Relaxed structures from a DFT study of an N vacancy in a stack of monoclinic HfO2(001) between TiN(111) electrodes

They can include metastable forms and reference structures, such as a clean host or a free molecule. Learned potentials proposed many of the starting structures, and made any amorphous part.

A periodic cell (Hf72N59O144Ti80, net moment 0.4 μB), relaxed in r2SCAN:
355
Lattice="15.3412 0 0 0 10.3626 0 -0.6477 1.15 25.4566" pbc="T T T"
Ti 6.414 5.37 -0.001
Ti 4.845 7.967 0.014
Ti 9.397 0.105 0.143
Ti 0.281 0.215 0.075
Ti 6.445 0.177 0.085
Ti 1.734 2.72 0.109
Ti 4.866 2.707 0.056
Ti 7.966 2.779 0.146
Ti 9.42 5.336 0.114
Ti 0.237 5.405 0.095
Ti 1.735 7.94 0.116
Ti 7.894 7.949 0.076
N 1.848 1.001 1.139
N 11.025 1.028 1.128
N 14.069 1.053 1.133
N 3.332 3.6 1.134
N 6.389 3.632 1.146
N 12.546 3.651 1.124
N 1.827 6.184 1.113
N 4.843 6.193 1.123
N 11.022 6.204 1.106
N 14.032 6.24 1.133
N 0.224 8.807 1.143
N 12.525 8.83 1.105
N 4.847 1.011 1.151
N 0.253 3.619 1.154
N 9.489 3.596 1.19
N 7.921 6.204 1.175
N 9.464 8.75 1.182
N 3.32 8.775 1.161
N 6.403 8.772 1.175
N 7.928 1.043 1.252
Ti 3.33 1.849 2.341
Ti 12.548 1.888 2.3
Ti 1.812 4.49 2.331
Ti 4.856 4.466 2.301
Ti 11.02 4.483 2.311
Ti 14.053 4.482 2.307
Ti 3.319 7.03 2.309
Ti 12.535 7.054 2.271
Ti 4.868 9.646 2.342
Ti 1.807 9.657 2.334
Ti 11.01 9.662 2.347
Ti 14.051 9.661 2.297
Ti 0.267 1.88 2.38
Ti 6.351 1.868 2.363
Ti 9.519 1.874 2.368
Ti 7.914 4.546 2.363
Ti 6.397 7.038 2.369
Ti 0.246 7.079 2.361
Ti 9.471 7.076 2.354
Ti 7.932 9.662 2.399
N 12.531 0.172 3.564
N 1.787 2.73 3.595
N 4.845 2.74 3.581
N 11.024 2.762 3.586
N 14.065 2.758 3.566
N 0.257 5.332 3.58
N 3.321 5.33 3.577
N 6.389 5.33 3.584
N 9.479 5.334 3.601
N 12.535 5.36 3.558
N 1.789 7.91 3.591
N 4.853 7.913 3.578
N 7.936 7.918 3.609
N 11.013 7.936 3.581
N 14.052 7.94 3.56
N 0.254 10.506 3.581
N 3.319 10.505 3.589
N 6.388 10.511 3.596
N 9.488 10.519 3.608
Ti 4.86 0.991 4.818
Ti 7.927 0.973 4.838
Ti 14.075 1.031 4.808
Ti 0.266 3.627 4.807
Ti 3.316 3.578 4.8
Ti 6.337 3.631 4.832
Ti 12.528 3.604 4.811
Ti 1.773 6.176 4.844
Ti 4.854 6.173 4.793
Ti 7.934 6.204 4.825
Ti 10.993 6.231 4.838
Ti 14.076 6.217 4.806
Ti 0.264 8.803 4.802
Ti 3.308 8.763 4.82
Ti 6.392 8.786 4.823
Ti 12.539 8.79 4.823
Ti 1.774 0.993 4.851
Ti 11.001 1.047 4.851
Ti 9.534 3.652 4.876
Ti 9.469 8.803 4.858
N 0.26 1.846 6.021
N 3.327 1.848 6.025
N 6.396 1.861 5.997
N 9.485 1.89 6.005
N 12.506 1.931 6.04
N 1.804 4.428 6.023
N 4.842 4.487 5.999
N 7.917 4.457 6.021
N 11.018 4.488 6.034
N 14.077 4.47 5.999
N 0.257 7.029 6.022
N 3.331 7.029 6.021
N 6.391 7.038 6.007
N 9.485 7.07 6.018
N 12.501 7.107 6.036
N 1.8 9.61 6.03
N 7.916 9.645 6.044
N 14.077 9.648 6
N 4.836 9.665 5.994
N 11.014 9.67 6.029
Ti 1.777 2.707 7.142
Ti 7.93 2.693 7.144
Ti 14.093 2.712 7.096
Ti 4.898 2.76 7.065
Ti 6.411 5.287 7.114
Ti 9.45 5.362 7.128
Ti 12.61 5.363 7.069
Ti 1.775 7.88 7.142
Ti 4.897 7.949 7.064
Ti 14.086 7.892 7.1
Ti 6.39 10.475 7.117
Ti 12.613 10.543 7.073
Ti 9.46 10.553 7.125
Ti 0.259 5.245 7.159
Ti 3.338 5.298 7.173
Ti 7.931 7.867 7.182
Ti 0.249 10.424 7.158
Ti 3.342 10.473 7.175
Ti 11.012 2.827 7.269
Ti 11.007 8.014 7.265
O 13.946 1.06 8.437
O 3.353 3.424 8.385
O 6.28 3.535 8.444
O 13.942 6.235 8.437
O 3.348 8.606 8.386
O 6.277 8.722 8.446
O 7.926 0.886 8.539
O 7.917 6.07 8.54
O 0.422 3.531 8.554
O 0.425 8.713 8.553
O 11.205 2.874 9.289
O 11.206 8.052 9.287
Hf 4.224 1.76 9.637
Hf 4.223 6.944 9.635
Hf 9.524 1.868 9.675
Hf 9.522 7.052 9.678
Hf 2.159 4.514 9.802
Hf 2.16 9.693 9.806
Hf 15.007 2.063 9.868
Hf 7.28 4.52 9.934
Hf 12.243 4.475 9.871
Hf 15.006 7.245 9.866
Hf 7.283 9.698 9.936
Hf 12.242 9.652 9.874
O 5.595 0.487 10.315
O 5.595 5.671 10.317
O 10.647 5.555 10.413
O 10.645 10.734 10.412
O 0.567 5.575 10.458
O 0.566 10.754 10.459
O 13.776 3.401 10.831
O 13.777 8.582 10.833
O 8.735 3.336 10.928
O 8.738 8.517 10.937
O 3.537 3.309 10.971
O 3.538 8.49 10.972
O 3.156 0.707 11.185
O 8.288 0.766 11.23
O 13.496 0.829 11.201
O 3.156 5.89 11.184
O 8.288 5.948 11.233
O 13.497 6.011 11.202
O 0.987 3.198 11.393
O 0.987 8.379 11.395
O 6.306 3.545 11.589
O 6.309 8.726 11.593
O 11.476 3.649 11.851
O 11.476 8.829 11.853
Hf 4.724 4.774 12.131
Hf 14.916 4.772 12.134
Hf 4.724 9.954 12.131
Hf 14.915 9.953 12.135
Hf 9.84 4.805 12.215
Hf 9.838 9.986 12.217
Hf 2.429 2.203 12.545
Hf 2.428 7.383 12.547
Hf 7.563 2.228 12.565
Hf 12.677 2.22 12.561
Hf 7.564 7.409 12.571
Hf 12.677 7.399 12.565
O 5.954 1 12.941
O 5.955 6.18 12.945
O 0.881 0.892 12.998
O 11.036 1.073 12.956
O 0.881 6.071 13.001
O 11.038 6.251 12.962
O 4.022 3.313 13.52
O 14.264 3.272 13.495
O 4.022 8.494 13.523
O 14.264 8.453 13.5
O 9.135 3.304 13.562
O 9.137 8.486 13.572
O 3.579 0.674 13.781
O 8.682 0.667 13.82
O 13.816 5.804 13.815
O 3.58 5.857 13.786
O 8.685 5.851 13.826
O 13.816 10.985 13.813
O 1.609 3.028 14.277
O 6.745 3.001 14.344
O 1.609 8.207 14.28
O 6.746 8.18 14.351
O 11.957 2.877 14.49
O 11.958 8.056 14.493
Hf 0.007 1.745 14.763
Hf 5.126 1.77 14.763
Hf 10.249 1.766 14.801
Hf 0.005 6.929 14.767
Hf 10.251 6.947 14.809
Hf 5.127 6.952 14.768
Hf 2.892 4.373 15.176
Hf 8.014 4.369 15.204
Hf 13.137 4.352 15.217
Hf 8.016 9.55 15.209
Hf 13.138 9.533 15.219
Hf 2.893 9.554 15.178
O 11.438 5.46 15.532
O 11.438 10.639 15.523
O 1.274 5.581 15.584
O 6.37 5.563 15.572
O 6.37 10.738 15.567
O 1.27 10.752 15.58
O 14.707 3.247 16.146
O 4.454 3.258 16.136
O 4.455 8.437 16.14
O 9.583 3.26 16.175
O 9.587 8.438 16.188
O 14.71 8.428 16.16
O 4.007 5.9 16.425
O 9.113 5.909 16.434
O 14.238 5.913 16.435
O 4.005 11.082 16.408
O 9.113 11.088 16.414
O 14.241 11.089 16.431
O 2.103 3.618 16.988
O 7.2 3.598 16.996
O 2.108 8.797 17.002
O 7.213 8.781 17.016
O 12.406 3.709 17.129
O 12.406 8.889 17.129
Hf 0.464 4.813 17.408
Hf 5.566 4.794 17.4
Hf 10.686 4.802 17.413
Hf 0.461 9.986 17.412
Hf 5.561 9.97 17.393
Hf 10.679 9.972 17.402
Hf 3.329 2.207 17.807
Hf 8.452 2.208 17.817
Hf 13.594 2.209 17.837
Hf 3.328 7.384 17.824
Hf 8.461 7.388 17.841
Hf 13.588 7.395 17.855
O 11.865 1.118 18.103
O 11.86 6.318 18.116
O 1.678 1.045 18.173
O 6.821 0.983 18.218
O 1.686 6.215 18.198
O 6.824 6.17 18.23
O -0.193 3.332 18.775
O 4.892 3.316 18.763
O 10.01 3.307 18.778
O -0.191 8.513 18.807
O 4.894 8.495 18.768
O 10.016 8.501 18.805
O 9.553 5.84 19.038
O 4.446 11.038 19.029
O 9.532 11.01 19.004
O 4.453 5.859 19.066
O 14.68 5.857 19.058
O 14.676 11.025 19.06
O 2.544 2.945 19.638
O 7.626 2.976 19.603
O 2.541 8.116 19.661
O 7.644 8.141 19.655
O 12.874 2.82 19.757
O 12.858 8.025 19.785
Hf 11.147 1.723 19.992
Hf 6.017 1.755 20.02
Hf 6.035 6.926 20.046
Hf 11.137 6.926 20.029
Hf 0.888 1.78 20.056
Hf 0.878 6.964 20.076
Hf 3.729 4.378 20.432
Hf 8.905 4.351 20.438
Hf 14.023 4.374 20.447
Hf 3.736 9.564 20.415
Hf 8.883 9.581 20.446
Hf 14.028 9.56 20.484
O 12.317 5.456 20.675
O 12.32 10.616 20.712
O 2.106 5.558 20.817
O 2.113 10.731 20.784
O 7.289 5.581 20.957
O 7.25 10.757 20.96
O 10.547 3.292 21.323
O 0.208 3.227 21.418
O 5.295 3.221 21.375
O 5.321 8.414 21.373
O 10.468 8.463 21.403
O 0.193 8.398 21.483
O 4.878 11.049 21.644
O 9.947 11.069 21.55
O 4.917 5.829 21.719
O -0.267 5.86 21.71
O 9.951 5.881 21.652
O -0.263 11.044 21.693
O 8.096 3.458 22.163
O 2.935 3.66 22.24
O 8.011 8.705 22.292
O 2.994 8.876 22.268
O 13.27 3.843 22.376
O 13.278 9.07 22.511
Hf 6.436 4.582 22.624
Hf 1.272 4.752 22.719
Hf 11.525 4.777 22.682
Hf 6.332 9.848 22.654
Hf 1.317 9.942 22.741
Hf 11.454 9.939 22.7
Hf 14.042 2.039 22.859
Hf 4.029 2.136 22.943
Hf 9.675 2.301 22.95
Hf 4.104 7.319 22.93
Hf 14.071 7.257 22.911
Hf 9.427 7.458 22.943
O 12.105 1.483 23.107
O 12.156 6.629 23.163
O 2.254 1.258 23.33
O 2.474 6.275 23.321
O 5.648 3.121 24.072
O 5.715 8.308 24.09
O -0.123 3.068 24.189
O 7.328 5.604 24.18
O 7.245 10.782 24.242
O 10.115 10.938 24.24
O 4.508 10.81 24.256
O 8.703 2.974 24.544
Ti 11.929 1.308 25.255
Ti 2.645 6.42 25.335
Ti 11.919 6.5 25.273
Ti 2.673 1.194 25.354
Ti 10.383 3.908 25.417
Ti 10.342 9.111 25.406
Ti 13.428 9.134 25.4
Ti 13.457 3.926 25.451
